Relaxed point defects in GaN (P42/mnm)

Each is one defect in a periodic cell, named by the atoms that it adds and removes. Nearby atoms may have rearranged, and its site needn't be the most stable one. Unless it was free, the lattice is the bulk crystal's, which may come from another functional.

One N vacancy (Ga32N31, charge +3), loosely relaxed in r2SCAN:
63
Lattice="5.4681 5.4681 -6.365 5.4681 -5.4681 -6.365 -5.4681 5.4681 -6.365" pbc="T T T"
Ga 6.405 4.443 -17.493
N 4.454 4.48 -17.504
Ga 4.478 6.452 -17.508
Ga 3.723 3.713 -15.924
N 7.193 3.734 -15.916
N 4.46 4.474 -14.333
Ga 1.858 1.35 -12.73
N 3.722 1.759 -12.731
Ga 7.238 1.751 -12.73
Ga 4.116 3.622 -12.73
N 7.18 3.737 -12.73
Ga 1.777 7.231 -12.731
Ga 6.431 -0.972 -11.187
Ga -1.017 6.494 -11.159
N 4.457 -0.988 -11.146
N 1.003 1.004 -11.129
Ga 4.507 0.969 -11.095
N 6.466 1.002 -11.144
N -1.032 4.486 -11.136
N 4.458 4.475 -11.128
N 0.992 6.489 -11.138
Ga 0.833 4.625 -10.821
Ga 3.69 -1.767 -9.578
N 7.213 -1.753 -9.578
Ga 7.243 1.765 -9.575
N -1.736 7.214 -9.55
N -1.727 1.735 -9.548
Ga 1.765 1.738 -9.536
N 3.732 1.746 -9.546
Ga -1.777 3.701 -9.518
N 1.745 3.715 -9.516
Ga 3.724 3.712 -9.536
N 7.193 3.733 -9.545
Ga 1.775 7.234 -9.521
Ga 6.299 -0.843 -8.275
N 4.434 -0.981 -7.961
Ga 1.019 -0.947 -7.97
Ga -0.974 0.998 -7.954
N 0.998 1.007 -7.957
N 6.459 1.021 -7.957
Ga 6.405 4.443 -7.967
N -1.011 4.479 -7.951
N 4.454 4.48 -7.957
Ga -0.961 6.437 -8.001
N 0.998 6.471 -7.951
Ga 4.478 6.452 -7.954
Ga 4.451 1.026 -7.937
Ga 0.963 4.496 -7.908
N 3.738 -3.726 -6.366
Ga 3.697 -1.769 -6.365
N -1.733 1.737 -6.366
Ga 1.745 1.758 -6.365
N 3.717 1.761 -6.365
N -3.745 3.746 -6.365
Ga -1.758 3.705 -6.366
N 1.732 3.727 -6.365
Ga 3.7 3.735 -6.365
Ga 1.018 -0.947 -4.76
Ga -0.974 0.998 -4.777
N 0.998 1.007 -4.773
N -1.727 1.736 -3.183
Ga 1.765 1.738 -3.194
N 1.003 1.004 -1.601

One N vacancy (Ga32N31, charge -3), loosely relaxed in r2SCAN:
63
Lattice="5.4681 5.4681 -6.365 5.4681 -5.4681 -6.365 -5.4681 5.4681 -6.365" pbc="T T T"
N 4.419 4.442 -17.476
Ga 6.415 4.425 -17.49
Ga 4.502 6.428 -17.494
Ga 3.681 3.712 -15.852
N 7.151 3.669 -15.901
N 3.739 7.19 -15.909
N 4.451 4.463 -14.264
Ga 6.432 4.47 -14.306
Ga 4.487 6.426 -14.313
N 3.7 1.776 -12.75
Ga 1.756 7.181 -12.761
Ga 7.227 1.749 -12.739
N 9.203 1.715 -12.732
Ga 1.593 1.937 -12.653
N 7.214 3.721 -12.726
N 1.74 9.185 -12.724
Ga 3.566 3.851 -12.544
Ga 1.312 4.34 -11.665
Ga 4.453 1.011 -11.182
N 6.462 1 -11.152
N -0.971 4.446 -11.178
N 1.018 6.46 -11.17
N 4.453 -0.989 -11.147
Ga 6.436 -0.977 -11.094
N 0.983 0.88 -11.078
Ga -0.917 6.38 -11.146
N 4.639 4.489 -11.017
Ga 3.655 -1.744 -9.57
Ga 1.732 1.779 -9.572
N 3.714 1.751 -9.581
Ga 7.217 1.794 -9.571
Ga -1.682 3.711 -9.584
N 1.72 3.742 -9.59
N -1.717 7.193 -9.559
Ga 1.75 7.166 -9.575
N 7.166 -1.725 -9.475
Ga 3.69 3.728 -9.544
N 4.306 -0.922 -8.019
N 1.005 0.993 -7.951
Ga 4.465 1.014 -7.985
N 6.4 1.141 -8.018
N -0.994 4.472 -7.962
Ga 0.98 4.483 -8.004
Ga 6.464 4.471 -7.955
N 1.006 6.456 -7.958
N 4.462 4.453 -7.927
Ga -0.995 6.472 -7.935
Ga 6.362 -0.993 -7.747
Ga 3.752 -1.752 -6.389
N -1.71 1.742 -6.358
N 3.736 1.735 -6.355
Ga 1.767 1.767 -6.371
Ga -1.758 3.718 -6.375
N 1.708 3.749 -6.356
Ga 3.693 3.702 -6.346
Ga 1.074 -0.949 -4.752
Ga -0.943 0.969 -4.758
N 1.043 1.04 -4.772
N 1.818 -1.708 -3.177
N -1.723 1.739 -3.181
Ga 1.765 1.763 -3.146
Ga -0.95 0.97 -1.592
N 1.012 0.95 -1.59

One N vacancy (Ga32N31, charge +1), loosely relaxed in r2SCAN:
63
Lattice="5.4681 5.4681 -6.365 5.4681 -5.4681 -6.365 -5.4681 5.4681 -6.365" pbc="T T T"
N 4.463 4.476 -17.502
Ga 6.435 4.476 -17.499
Ga 4.475 6.451 -17.506
Ga 3.707 3.714 -15.921
N 4.443 4.477 -14.321
Ga 1.783 1.614 -12.731
N 9.195 1.735 -12.73
N 3.71 1.766 -12.731
Ga 7.222 1.753 -12.73
Ga 3.777 3.71 -12.73
N 7.187 3.735 -12.73
Ga 1.764 7.244 -12.731
N -0.984 4.456 -11.155
Ga 0.996 4.485 -11.198
N 1.013 6.464 -11.152
N 4.458 -0.988 -11.138
Ga 6.437 -0.971 -11.128
N 0.994 1.013 -11.134
Ga 4.492 0.983 -11.116
N 6.461 1.008 -11.138
N 4.442 4.477 -11.14
Ga -0.969 6.441 -11.149
Ga -1.749 3.712 -9.552
N 1.73 3.735 -9.579
N -1.733 7.204 -9.561
Ga 3.719 -1.756 -9.543
N 1.731 -1.729 -9.54
N 7.198 -1.733 -9.516
N -1.733 1.738 -9.549
N 3.736 1.737 -9.535
Ga 1.758 1.757 -9.538
Ga 7.23 1.754 -9.547
Ga 3.707 3.714 -9.539
Ga 1.761 7.221 -9.548
Ga 0.98 -0.973 -7.954
Ga -0.98 0.996 -7.957
N 0.994 0.999 -7.958
N -1.01 4.481 -7.958
Ga 0.969 4.497 -7.967
N 4.463 4.476 -7.959
Ga 6.435 4.475 -7.961
Ga -0.976 6.451 -7.981
N 0.992 6.476 -7.957
Ga 4.474 6.451 -7.955
N 4.483 -1.011 -7.941
Ga 6.463 -0.983 -7.898
Ga 4.499 0.974 -7.947
N 6.481 0.996 -7.945
Ga 3.694 -1.758 -6.365
N -1.729 1.745 -6.366
N 3.733 1.735 -6.365
Ga 1.753 1.754 -6.365
Ga -1.751 3.717 -6.365
N 1.727 3.738 -6.365
Ga 3.71 3.716 -6.365
N -3.735 3.751 -6.364
Ga 0.979 -0.973 -4.776
Ga -0.981 0.997 -4.775
N 0.994 1 -4.772
N 1.731 -1.728 -3.19
N -1.734 1.738 -3.182
Ga 1.757 1.757 -3.192
N 0.993 1.013 -1.596

One N vacancy (Ga32N31, charge -1), loosely relaxed in r2SCAN:
63
Lattice="5.4681 5.4681 -6.365 5.4681 -5.4681 -6.365 -5.4681 5.4681 -6.365" pbc="T T T"
N 4.454 4.465 -17.487
Ga 3.691 3.716 -15.875
N 3.738 7.189 -15.913
N 4.445 4.445 -14.275
Ga 6.431 4.496 -14.315
Ga 4.466 6.431 -14.309
N 3.91 1.545 -12.733
Ga 7.213 1.734 -12.731
Ga 1.905 1.79 -12.72
Ga 3.687 3.526 -12.722
N 7.167 3.722 -12.728
N 3.714 7.205 -12.731
Ga 1.728 7.275 -12.733
Ga 0.957 4.566 -11.417
N 1.005 1.002 -11.167
N 4.451 4.449 -11.178
Ga 4.468 6.434 -11.151
N 4.502 -1.057 -11.117
Ga 0.98 -0.97 -11.136
Ga 6.474 -1 -11.077
Ga 4.544 0.913 -11.094
Ga -0.97 0.985 -11.149
N 6.516 0.973 -11.12
N -1.047 4.485 -11.148
Ga 6.434 4.501 -11.142
Ga -0.995 6.46 -11.136
N 0.967 6.568 -11.133
N 1.709 3.768 -9.693
N 3.717 1.733 -9.564
Ga 1.734 1.779 -9.587
Ga 7.229 1.777 -9.55
Ga -1.744 3.698 -9.564
Ga 3.691 3.718 -9.583
Ga 3.717 -1.768 -9.534
N 1.73 -1.719 -9.536
N -1.748 7.198 -9.536
Ga 1.762 7.236 -9.55
N 3.739 7.191 -9.547
N 7.176 -1.699 -9.403
N 4.409 -0.974 -7.955
N 0.984 1.018 -7.968
Ga 4.464 0.999 -7.963
N 6.425 1.115 -7.971
N -0.964 4.41 -7.981
Ga 1.007 4.467 -8.02
N 4.457 4.468 -7.971
Ga -0.923 6.38 -8.005
N 1.05 6.439 -7.977
Ga 6.413 -0.884 -7.699
N 3.724 -3.725 -6.365
Ga 3.671 -1.738 -6.368
N 3.712 1.739 -6.364
Ga 1.741 1.763 -6.364
Ga -1.73 3.719 -6.366
N 1.731 3.742 -6.366
Ga 3.712 3.715 -6.365
N -3.712 3.778 -6.364
N 0.985 1.022 -4.76
N 1.737 -1.709 -3.193
Ga 1.735 1.78 -3.14
Ga 0.984 -0.965 -1.591
Ga -0.968 0.988 -1.58
N 1.008 1.011 -1.554

One N vacancy (Ga32N31, charge +2, atomic moments summing to 0.5 μB), loosely relaxed in r2SCAN:
63
Lattice="5.4681 5.4681 -6.365 5.4681 -5.4681 -6.365 -5.4681 5.4681 -6.365" pbc="T T T"
N 4.459 4.48 -17.504
Ga 6.421 4.459 -17.498
Ga 4.474 6.452 -17.507
Ga 3.714 3.714 -15.926
N 7.196 3.735 -15.912
N 4.45 4.479 -14.331
Ga 1.815 1.491 -12.731
N 3.715 1.766 -12.731
Ga 7.228 1.751 -12.73
Ga 3.957 3.668 -12.73
N 7.18 3.734 -12.73
Ga 1.77 7.241 -12.73
Ga 6.434 -0.974 -11.153
Ga -0.99 6.465 -11.152
N 4.458 -0.986 -11.142
N 0.996 1.009 -11.13
Ga 4.5 0.976 -11.103
N 6.463 1.004 -11.141
N -1.015 4.472 -11.146
N 4.45 4.479 -11.13
N 1.002 6.479 -11.147
Ga 0.921 4.543 -11.039
Ga 3.707 -1.759 -9.561
Ga 7.236 1.755 -9.56
N -1.734 7.21 -9.556
N 7.205 -1.743 -9.545
N -1.73 1.738 -9.549
Ga 1.761 1.748 -9.535
N 3.734 1.742 -9.54
Ga -1.761 3.708 -9.535
N 1.737 3.725 -9.55
Ga 3.714 3.714 -9.534
N 7.196 3.735 -9.548
Ga 1.767 7.223 -9.535
Ga 6.388 -0.925 -8.056
Ga 1 -0.963 -7.962
N 4.452 -0.996 -7.95
Ga -0.976 1.002 -7.955
N 0.996 1.001 -7.957
N -1.01 4.482 -7.954
N 4.459 4.48 -7.957
Ga 6.421 4.459 -7.963
Ga -0.968 6.444 -7.993
N 0.994 6.472 -7.954
Ga 4.474 6.452 -7.954
Ga 4.478 0.997 -7.944
N 6.47 1.011 -7.949
Ga 0.966 4.494 -7.942
N 3.73 -3.729 -6.366
Ga 3.689 -1.762 -6.365
N -1.731 1.744 -6.366
N 3.728 1.746 -6.365
Ga 1.751 1.754 -6.365
N -3.739 3.75 -6.365
Ga -1.755 3.714 -6.365
N 1.73 3.731 -6.365
Ga 3.706 3.724 -6.365
Ga 0.999 -0.963 -4.768
Ga -0.977 1.002 -4.776
N 0.996 1.001 -4.773
N -1.73 1.738 -3.183
Ga 1.761 1.748 -3.196
N 0.996 1.01 -1.601

One Ga vacancy (Ga31N32, charge -3), loosely relaxed in r2SCAN:
63
Lattice="5.4681 5.4681 -6.365 5.4681 -5.4681 -6.365 -5.4681 5.4681 -6.365" pbc="T T T"
N 4.433 4.445 -17.513
Ga 3.7 3.712 -15.911
N 7.2 3.726 -15.901
N 4.461 4.476 -14.331
Ga 6.425 4.487 -14.323
Ga 4.492 6.438 -14.324
Ga 7.18 1.745 -12.731
N 9.173 1.723 -12.732
N 4.099 1.842 -12.732
Ga 3.633 3.646 -12.731
N 7.2 3.732 -12.731
N 1.815 4.052 -12.731
Ga 1.747 7.179 -12.732
N 1.709 9.168 -12.731
Ga 4.49 1.005 -11.158
Ga 0.993 4.483 -11.159
N 4.457 -0.994 -11.142
Ga 6.441 -0.986 -11.132
Ga 0.982 -0.93 -11.143
Ga -0.924 0.996 -11.145
N 0.961 0.954 -11.061
N 6.509 0.965 -11.114
N -1.008 4.471 -11.141
N 4.462 4.476 -11.132
Ga 6.426 4.487 -11.14
Ga 4.493 6.439 -11.14
Ga -0.98 6.453 -11.133
N 0.973 6.501 -11.116
N 7.185 -1.742 -9.551
Ga 1.739 1.735 -9.596
Ga 3.7 3.712 -9.552
N 7.2 3.726 -9.561
N -1.736 7.198 -9.552
Ga 3.704 -1.752 -9.549
N -1.735 1.745 -9.537
N 3.733 1.73 -9.547
Ga 7.232 1.757 -9.549
Ga -1.764 3.717 -9.549
N 1.717 3.727 -9.547
Ga 1.764 7.226 -9.549
N 4.46 -0.997 -7.958
Ga 4.488 0.985 -7.965
N 6.441 1.032 -7.982
N 4.433 4.446 -7.951
N -1.011 4.473 -7.956
Ga 0.973 4.482 -7.965
N 1.041 6.433 -7.984
Ga 6.46 -0.986 -7.938
N 1.008 1.002 -7.939
Ga -0.978 6.472 -7.941
Ga 3.718 -1.783 -6.367
N -1.732 1.744 -6.367
N 3.73 1.723 -6.367
Ga 1.755 1.75 -6.367
Ga -1.796 3.73 -6.366
N 1.709 3.724 -6.366
Ga 3.697 3.71 -6.367
N 1.008 1.002 -4.794
N -1.735 1.745 -3.197
Ga 1.738 1.733 -3.136
N 0.961 0.956 -1.67
Ga 0.983 -0.929 -1.589
Ga -0.925 0.995 -1.589

One Ga vacancy (Ga31N32, charge -2, atomic moments summing to 0.7 μB), relaxed in r2SCAN:
63
Lattice="5.4681 5.4681 -6.365 5.4681 -5.4681 -6.365 -5.4681 5.4681 -6.365" pbc="T T T"
N 4.445 4.456 -17.517
Ga 3.713 3.725 -15.905
N 7.204 3.728 -15.908
N 4.468 4.482 -14.326
Ga 6.429 4.481 -14.325
Ga 4.485 6.442 -14.326
N 9.171 1.735 -12.732
N 4.055 1.827 -12.732
Ga 7.171 1.751 -12.732
Ga 3.632 3.644 -12.732
N 1.801 4.013 -12.732
Ga 1.754 7.171 -12.732
N 1.723 9.166 -12.73
Ga 0.979 -0.979 -11.151
Ga -0.974 0.991 -11.152
Ga 4.498 1.006 -11.163
Ga 0.994 4.49 -11.164
N 4.466 -0.993 -11.141
Ga 6.448 -0.99 -11.131
N 6.514 0.963 -11.115
N -1.006 4.479 -11.141
N 4.467 4.482 -11.138
Ga 6.429 4.481 -11.138
Ga 4.485 6.442 -11.138
Ga -0.986 6.458 -11.132
N 0.97 6.505 -11.119
N 0.933 0.929 -11.045
N 3.735 1.742 -9.555
Ga 1.76 1.757 -9.594
N 1.73 3.729 -9.554
Ga 3.712 3.724 -9.559
N 7.204 3.729 -9.553
Ga 1.761 7.222 -9.55
Ga 3.713 -1.743 -9.55
N 7.198 -1.738 -9.544
N -1.734 1.75 -9.544
Ga 7.228 1.755 -9.548
Ga -1.755 3.725 -9.549
N -1.733 7.21 -9.544
N 4.462 -0.989 -7.958
N 1.005 1.001 -7.962
Ga 4.482 0.99 -7.967
N 6.437 1.038 -7.979
N -1.002 4.476 -7.957
Ga 0.979 4.478 -7.967
N 1.047 6.43 -7.983
Ga 6.462 -0.978 -7.934
N 4.445 4.457 -7.947
Ga -0.969 6.474 -7.936
Ga 3.717 -1.762 -6.367
N 1.733 -1.733 -6.366
N -1.73 1.744 -6.367
Ga 1.748 1.744 -6.366
N 3.722 1.727 -6.367
Ga -1.773 3.728 -6.366
N 1.715 3.717 -6.366
Ga 3.695 3.707 -6.367
N 1.005 1.001 -4.77
N -1.733 1.749 -3.19
Ga 1.762 1.758 -3.14
N 0.934 0.93 -1.688
Ga 0.98 -0.98 -1.58
Ga -0.975 0.991 -1.581

One interstitial N atom (Ga32N33, charge +1, atomic moments summing to 1.5 μB), loosely relaxed in r2SCAN:
65
Lattice="5.4681 5.4681 -6.365 5.4681 -5.4681 -6.365 -5.4681 5.4681 -6.365" pbc="T T T"
N 4.465 4.479 -17.512
Ga 3.759 3.714 -15.903
N 7.189 3.717 -15.915
N 3.709 7.223 -15.933
N 4.471 4.518 -14.334
Ga 1.736 1.782 -12.751
N 3.719 1.848 -12.797
Ga 7.203 1.769 -12.755
Ga 3.668 3.805 -12.763
N 3.684 7.237 -12.755
N 1.607 9.16 -12.793
N 9.174 1.747 -12.726
N 7.176 3.742 -12.737
N 1.7 3.759 -12.734
Ga 1.685 7.188 -12.747
N 3.965 -0.646 -11.462
Ga 0.987 -0.973 -11.158
N 0.999 1.002 -11.159
N 6.428 0.993 -11.154
Ga 4.498 1.263 -11.192
N -1.026 4.49 -11.152
N 4.431 4.514 -11.157
Ga 6.41 4.519 -11.16
Ga -1.011 6.457 -11.16
N 0.96 6.461 -11.154
Ga 6.687 -0.935 -11.114
Ga -0.983 0.987 -11.146
Ga 0.941 4.489 -11.145
N 4.778 -1.44 -10.834
Ga 1.74 1.771 -9.567
N 3.723 1.794 -9.561
Ga 7.203 1.77 -9.552
Ga -1.788 3.73 -9.605
N 1.692 3.747 -9.555
N 7.168 3.739 -9.58
Ga 3.657 3.783 -9.56
N -1.74 7.215 -9.572
Ga 1.687 7.186 -9.562
N 7.269 -1.716 -9.509
N 3.661 7.124 -9.515
Ga 3.638 -1.908 -9.308
Ga 0.963 -0.954 -7.959
Ga 6.434 -0.97 -7.963
Ga -0.988 1.01 -7.98
N 0.992 1.025 -7.97
Ga 4.464 1.002 -7.982
N 6.434 0.993 -7.989
N -1.033 4.499 -8.023
Ga 0.954 4.496 -7.957
N 4.431 4.481 -7.97
Ga 6.381 4.495 -8.012
Ga -1.002 6.481 -7.979
N 0.961 6.466 -7.955
N 4.452 -0.984 -7.914
Ga 4.463 6.43 -7.93
Ga -1.956 3.685 -6.628
N 3.716 1.742 -6.386
Ga 1.74 1.773 -6.374
Ga 3.735 3.705 -6.379
N 1.746 3.755 -6.379
Ga 3.683 -1.742 -6.333
Ga -1.004 1.033 -4.783
N 0.971 1.031 -4.783
Ga 1.75 1.769 -3.191
N 0.977 1.009 -1.606

One interstitial N atom (Ga32N33, charge +3), loosely relaxed in r2SCAN:
65
Lattice="5.4681 5.4681 -6.365 5.4681 -5.4681 -6.365 -5.4681 5.4681 -6.365" pbc="T T T"
N 4.331 4.508 -17.498
Ga 6.25 4.594 -17.262
N 7.11 3.712 -15.859
N 3.693 7.22 -15.911
Ga 3.717 3.661 -15.846
Ga 4.491 6.406 -14.385
N 4.46 4.477 -14.315
Ga 6.422 4.486 -14.246
Ga 1.785 1.733 -12.706
N 3.768 1.812 -12.746
Ga 7.213 1.794 -12.727
N 1.722 3.725 -12.729
Ga 3.696 3.751 -12.719
Ga 1.892 7.21 -12.663
N 3.724 -0.914 -11.422
Ga 4.477 1.048 -11.178
Ga -1.025 1.091 -11.156
N -1.003 4.485 -11.173
Ga 0.975 4.482 -11.157
Ga 6.851 -0.866 -11.096
N 0.934 1.042 -11.095
N 6.444 0.97 -11.111
N 4.481 4.479 -11.134
Ga -0.97 6.446 -11.136
N 1.015 6.477 -11.147
N 3.751 1.731 -9.561
Ga -1.764 3.731 -9.576
N 1.787 3.74 -9.577
Ga 3.736 3.707 -9.572
Ga 3.587 -1.773 -9.53
N 7.202 -1.737 -9.506
Ga 1.762 1.774 -9.523
Ga 7.198 1.781 -9.484
N 7.19 3.737 -9.503
N -1.723 7.191 -9.543
Ga 1.727 7.206 -9.549
N -0.917 4.48 -8.06
Ga 1.058 4.585 -8.076
N 4.455 -0.963 -8.038
N 1.004 0.989 -7.953
Ga 4.502 1.004 -7.967
N 4.45 4.488 -7.954
Ga 6.438 -0.959 -7.925
N 6.485 1.054 -7.872
Ga -0.979 6.448 -7.941
N 1.014 6.5 -7.936
Ga -0.789 3.43 -6.509
N 3.71 -3.692 -6.386
Ga 3.711 -1.715 -6.397
N -1.623 1.738 -6.37
N 3.703 1.757 -6.368
Ga 3.891 3.644 -6.386
N 1.736 -1.726 -6.326
Ga 1.747 1.687 -6.343
N 1.253 3.639 -6.335
N -3.669 3.833 -6.235
N -2.75 4.745 -5.93
Ga 0.983 -0.982 -4.744
Ga -0.948 0.953 -4.729
N 1.02 0.98 -4.736
Ga 1.767 1.737 -3.163
N -1.752 1.761 -3.192
Ga 0.962 -0.914 -1.614
Ga -0.987 1.028 -1.587
N 0.99 1.015 -1.568

One interstitial N atom (Ga32N33, charge -1), relaxed in r2SCAN:
65
Lattice="5.4681 5.4681 -6.365 5.4681 -5.4681 -6.365 -5.4681 5.4681 -6.365" pbc="T T T"
N 4.504 4.477 -17.518
Ga 3.776 3.714 -15.921
N 7.101 3.677 -15.88
N 3.709 7.214 -15.943
N 4.463 4.506 -14.334
Ga 6.418 4.501 -14.319
Ga 4.464 6.462 -14.349
N 3.729 1.864 -12.775
N 3.639 7.148 -12.79
Ga 1.692 7.197 -12.762
N 1.633 9.144 -12.789
N 9.176 1.746 -12.727
Ga 1.76 1.795 -12.747
Ga 7.193 1.762 -12.733
N 7.169 3.745 -12.724
N 1.686 3.773 -12.745
Ga 3.67 3.818 -12.748
Ga 1.076 -0.958 -11.153
Ga 6.562 -0.993 -11.152
N 3.677 -0.589 -11.152
Ga -0.972 0.974 -11.153
N 1.005 1.03 -11.153
N 6.407 0.972 -11.152
Ga 4.44 1.128 -11.154
N -1.043 4.471 -11.152
Ga 0.932 4.503 -11.153
Ga 6.396 4.536 -11.152
N 4.429 4.555 -11.153
Ga -1 6.445 -11.153
N 0.961 6.465 -11.152
Ga 3.65 -1.775 -9.555
Ga 1.761 1.795 -9.559
Ga 7.193 1.762 -9.571
Ga -1.788 3.725 -9.558
N 7.17 3.745 -9.579
N 1.685 3.774 -9.56
Ga 3.669 3.817 -9.559
N -1.728 7.198 -9.561
N 7.291 -1.702 -9.526
N 3.729 1.864 -9.532
N 3.638 7.148 -9.514
Ga 1.691 7.199 -9.542
N 4.432 -0.991 -7.987
Ga 6.42 -0.969 -7.995
N 0.993 1.028 -7.97
Ga 4.461 0.997 -7.998
N 6.426 0.995 -8.002
N -1.035 4.478 -7.953
N 4.462 4.505 -7.972
Ga 6.418 4.501 -7.985
Ga 4.464 6.46 -7.956
Ga 0.952 4.499 -7.944
Ga -1.005 6.465 -7.944
N 0.959 6.463 -7.937
Ga 3.68 -1.743 -6.381
N 3.739 1.73 -6.381
Ga 1.76 1.798 -6.383
Ga -1.817 3.692 -6.385
Ga 3.776 3.713 -6.384
N 1.823 3.766 -6.413
N 0.996 1.045 -4.788
Ga -0.993 1.128 -4.787
N -0.622 3.714 -4.787
Ga 1.76 1.798 -3.194
N 0.993 1.029 -1.606

One interstitial N atom (Ga32N33, charge -3), loosely relaxed in r2SCAN:
65
Lattice="5.4681 5.4681 -6.365 5.4681 -5.4681 -6.365 -5.4681 5.4681 -6.365" pbc="T T T"
N 4.509 4.512 -17.505
Ga 4.386 6.481 -17.475
Ga 3.787 3.722 -15.923
N 3.638 7.223 -15.873
N 4.493 4.563 -14.363
N 4.061 1.982 -12.816
Ga 3.749 3.815 -12.763
Ga 1.721 7.118 -12.762
N 1.411 8.951 -12.814
Ga 1.918 1.589 -12.655
N 9.112 1.715 -12.738
Ga 7.121 1.763 -12.729
N 1.779 3.696 -12.732
N 7.168 3.754 -12.733
N 3.691 7.238 -12.732
N 2.735 0 -11.928
Ga 1.144 -0.821 -11.216
Ga 4.326 0.819 -11.216
Ga 6.407 4.525 -11.154
Ga -0.937 6.41 -11.155
N 4.721 -1.331 -11.059
Ga 6.552 -1.014 -11.11
N 6.43 0.955 -11.14
N 0.749 1.33 -11.059
N -1.021 4.434 -11.138
Ga 0.97 4.385 -11.144
N 4.45 4.558 -11.136
N 1.019 6.376 -11.135
N 1.745 -1.736 -9.552
N 3.726 1.734 -9.553
Ga 7.152 1.744 -9.558
Ga 3.707 3.723 -9.574
N 7.162 3.739 -9.585
N -1.693 7.196 -9.586
Ga 1.763 7.211 -9.574
Ga 3.741 -1.796 -9.541
N 7.3 -1.756 -9.508
Ga 1.73 1.795 -9.542
Ga -1.787 3.713 -9.526
N 1.749 3.767 -9.517
N 3.721 7.167 -9.517
Ga 0.983 -0.949 -7.982
Ga 4.487 0.948 -7.982
N 6.445 0.903 -7.998
N -1.003 4.475 -7.954
N 4.439 4.481 -7.989
Ga 6.41 4.462 -7.967
Ga -0.94 6.472 -7.968
N 1.031 6.453 -7.989
Ga 6.456 -1.052 -7.948
N 4.46 -1.04 -7.924
N 1.01 1.039 -7.923
Ga -0.986 1.05 -7.949
Ga 0.987 4.495 -7.932
Ga 4.483 6.44 -7.932
Ga 3.676 -1.795 -6.354
N 3.77 1.714 -6.369
Ga 1.794 1.794 -6.354
Ga 3.817 3.705 -6.363
N 1.826 3.752 -6.373
Ga -1.917 3.878 -6.289
N 1.022 1.033 -4.773
Ga -0.969 1.081 -4.779
Ga 1.788 1.754 -3.161
N 1.005 0.991 -1.589

One interstitial N atom (Ga32N33, charge +2, atomic moments summing to 0.7 μB), loosely relaxed in r2SCAN:
65
Lattice="5.4681 5.4681 -6.365 5.4681 -5.4681 -6.365 -5.4681 5.4681 -6.365" pbc="T T T"
N 4.464 4.48 -17.514
Ga 3.74 3.713 -15.915
N 7.17 3.7 -15.9
N 4.455 4.507 -14.341
Ga 6.417 4.497 -14.315
N 3.739 1.838 -12.779
Ga 7.226 1.768 -12.772
Ga 3.655 3.821 -12.769
N 3.693 7.205 -12.763
N 1.638 9.147 -12.785
Ga 1.741 1.768 -12.741
N 1.702 3.744 -12.737
N 7.179 3.734 -12.734
Ga 1.684 7.156 -12.736
N 3.789 -0.646 -11.451
Ga -0.976 0.989 -11.151
N 1.003 0.988 -11.156
N 6.442 1.005 -11.155
Ga 4.585 1.463 -11.172
N 4.435 4.495 -11.152
Ga -1.013 6.463 -11.154
Ga 0.984 -0.981 -11.146
Ga 6.705 -0.913 -11.139
N -1.019 4.497 -11.15
Ga 0.944 4.476 -11.145
N 0.962 6.446 -11.149
N 4.627 -1.276 -10.843
N -1.75 1.757 -9.57
Ga 1.742 1.758 -9.568
N 3.736 1.793 -9.555
Ga -1.782 3.731 -9.62
N 1.698 3.734 -9.556
N 7.176 3.733 -9.573
N -1.747 7.22 -9.562
Ga 1.691 7.178 -9.569
N 7.223 -1.722 -9.537
Ga 7.224 1.766 -9.535
Ga 3.649 3.798 -9.543
N 3.687 7.152 -9.53
Ga 3.593 -1.906 -9.236
Ga 6.435 -0.98 -7.961
Ga -0.975 0.99 -7.998
N 0.997 1.007 -7.973
Ga 4.475 1.005 -7.97
N 6.442 0.983 -7.985
N -1.017 4.503 -8.026
Ga 0.968 4.491 -7.967
N 4.438 4.488 -7.964
Ga 6.39 4.498 -8.01
Ga -0.986 6.489 -7.978
N 0.976 6.455 -7.959
N 4.457 -0.977 -7.901
Ga 4.482 6.441 -7.931
Ga -1.955 3.595 -6.743
N 3.717 -3.715 -6.365
N 3.717 1.748 -6.383
Ga 1.743 1.755 -6.378
N 1.731 3.745 -6.38
Ga 3.735 3.706 -6.376
Ga 3.687 -1.738 -6.32
Ga 0.955 -0.954 -4.792
Ga -0.99 1.011 -4.786
N 0.975 1.018 -4.786
Ga 1.747 1.755 -3.193
N 0.991 1.003 -1.6

One interstitial N atom (Ga32N33, charge -2, atomic moments summing to 0.8 μB), loosely relaxed in r2SCAN:
65
Lattice="5.4681 5.4681 -6.365 5.4681 -5.4681 -6.365 -5.4681 5.4681 -6.365" pbc="T T T"
N 4.493 4.509 -17.512
Ga 4.414 6.477 -17.499
Ga 3.754 3.73 -15.927
N 7.182 3.685 -15.897
N 3.684 7.234 -15.897
N 4.471 4.557 -14.364
Ga 6.434 4.495 -14.339
N 3.971 1.954 -12.813
Ga 3.723 3.824 -12.763
Ga 1.747 7.111 -12.763
N 1.498 8.981 -12.812
Ga 1.94 1.62 -12.678
N 9.144 1.736 -12.744
Ga 7.163 1.75 -12.736
N 1.756 3.702 -12.74
N 7.161 3.735 -12.733
N 2.737 -0.002 -11.69
Ga 1.091 -0.909 -11.176
Ga 4.379 0.908 -11.176
Ga 0.961 4.4 -11.15
Ga 6.401 4.504 -11.153
Ga -0.931 6.431 -11.154
N 4.654 -1.263 -11.096
Ga 6.524 -1.011 -11.134
N 6.445 0.958 -11.147
N 0.816 1.259 -11.096
N -1.028 4.456 -11.141
N 4.439 4.552 -11.139
N 1.031 6.383 -11.139
Ga 7.184 1.737 -9.563
N 7.157 3.722 -9.583
Ga 3.691 3.754 -9.562
N -1.687 7.212 -9.583
Ga 1.779 7.181 -9.562
Ga 3.704 -1.774 -9.549
N 7.255 -1.767 -9.531
Ga 1.766 1.772 -9.549
N 3.757 1.782 -9.533
Ga -1.795 3.731 -9.535
N 1.722 3.75 -9.524
N 3.748 7.184 -9.524
Ga 6.438 -1.049 -7.96
N 6.467 0.91 -7.999
Ga -0.968 1.048 -7.961
Ga 4.505 0.971 -7.975
Ga 6.401 4.446 -7.976
N 4.438 4.502 -7.977
N 1.032 6.433 -7.977
Ga -0.932 6.488 -7.976
N 4.444 -1.014 -7.943
N 1.027 1.012 -7.942
N -1.044 4.498 -7.942
Ga 0.954 4.473 -7.933
Ga 3.672 -1.767 -6.361
N 3.778 1.731 -6.369
N -1.754 1.765 -6.376
Ga 1.799 1.766 -6.361
N 1.794 3.73 -6.379
Ga 3.776 3.716 -6.371
Ga -1.938 3.847 -6.313
N 1.03 1.011 -4.775
Ga -0.959 1.067 -4.786
Ga 1.797 1.736 -3.169
Ga -0.953 0.994 -1.569
N 1.046 0.969 -1.576
